Relaxed crystal structures

AgBaErS3 (C2/m), relaxed in PBE:
{"group": "C2/m", "cell": {"a": 17.542, "b": 4.044, "c": 8.552, "beta": 102.62}, "sites": [["Ag", "4i", 0.0226, 0, 0.7113], ["Ba", "4i", 0.3648, 0, 0.9282], ["Er", "4i", 0.3362, 0, 0.4194], ["S", "2a", 0, 0, 0], ["S", "2d", 0, 0.5, 0.5], ["S", "4i", 0.1754, 0, 0.3706], ["S", "4i", 0.1773, 0, 0.8018]]}

BaPdS2 (Cmcm), relaxed in PBE:
{"group": "Cmcm", "cell": {"a": 6.84, "b": 10.705, "c": 5.724}, "sites": [["Pd", "4a", 0, 0, 0], ["Ba", "4c", 0, 0.3487, 0.25], ["S", "8g", 0.2358, 0.0942, 0.25]]}

BaYCuS3 (Cmcm), relaxed in PBE:
{"group": "Cmcm", "cell": {"a": 4.02, "b": 13.566, "c": 10.262}, "sites": [["Y", "4a", 0, 0, 0], ["Ba", "4c", 0, 0.745, 0.25], ["Cu", "4c", 0, 0.4692, 0.25], ["S", "4c", 0, 0.0672, 0.25], ["S", "8f", 0, 0.3688, 0.0646]]}

BaAu2S2 (I41/amd), relaxed in PBE:
{"group": "I4_1/amd", "origin": 2, "cell": {"a": 6.567, "c": 12.875}, "sites": [["Ba", "4a", 0, 0.75, 0.125], ["Au", "8d", 0, 0, 0.5], ["S", "8e", 0, 0.25, 0.6275]]}

Li2BaTiS4 (I-42m), relaxed in PBE:
{"group": "I-42m", "cell": {"a": 6.704, "c": 8.271}, "sites": [["Ba", "2a", 0, 0, 0], ["Ti", "2b", 0, 0, 0.5], ["Li", "4d", 0, 0.5, 0.25], ["S", "8i", 0.1945, 0.1945, 0.3385]]}

BaTeS3 (Pnma), relaxed in PBE:
{"group": "Pnma", "cell": {"a": 7.467, "b": 6.995, "c": 11.182}, "sites": [["Ba", "4c", 0.2427, 0.25, 0.0861], ["Te", "4c", -0.0273, 0.25, 0.746], ["S", "4c", 0.1258, 0.25, 0.558], ["S", "8d", 0.1237, 0.9872, 0.8411]]}

Ba3V2S8 (R-3m), relaxed in PBE:
{"group": "R-3m", "cell": {"a": 6.733, "c": 26.391}, "sites": [["Ba", "3a", 0, 0, 0], ["Ba", "6c", 0, 0, 0.2101], ["V", "6c", 0, 0, 0.4078], ["S", "6c", 0, 0, 0.3269], ["S", "18h", 0.1613, 0.8387, 0.1038]]}

CsBaVS4 (P21/m), relaxed in PBE:
{"group": "P2_1/m", "cell": {"a": 7.111, "b": 6.918, "c": 9.706, "beta": 106.77}, "sites": [["Cs", "2e", 0.7154, 0.75, 0.9324], ["Ba", "2e", 0.2364, 0.25, 0.5435], ["V", "2e", 0.1974, 0.75, 0.3136], ["S", "2e", 0.3602, 0.75, 0.5391], ["S", "2e", 0.3935, 0.75, 0.1808], ["S", "4f", 0.0066, 0.9984, 0.2701]]}

Ba3Nb2S8 (R-3m), relaxed in PBE:
{"group": "R-3m", "cell": {"a": 6.96, "c": 26.566}, "sites": [["Ba", "3a", 0, 0, 0], ["Ba", "6c", 0, 0, 0.2066], ["Nb", "6c", 0, 0, 0.4065], ["S", "6c", 0, 0, 0.3212], ["S", "18h", 0.1571, 0.8429, 0.1038]]}

BaLa2ZnS5 (I4/mcm), relaxed in PBE:
{"group": "I4/mcm", "cell": {"a": 8.014, "c": 13.735}, "sites": [["Ba", "4a", 0, 0, 0.25], ["La", "8h", 0.1633, 0.6633, 0], ["Zn", "4b", 0, 0.5, 0.25], ["S", "4c", 0, 0, 0], ["S", "16l", 0.1497, 0.6497, 0.6358]]}
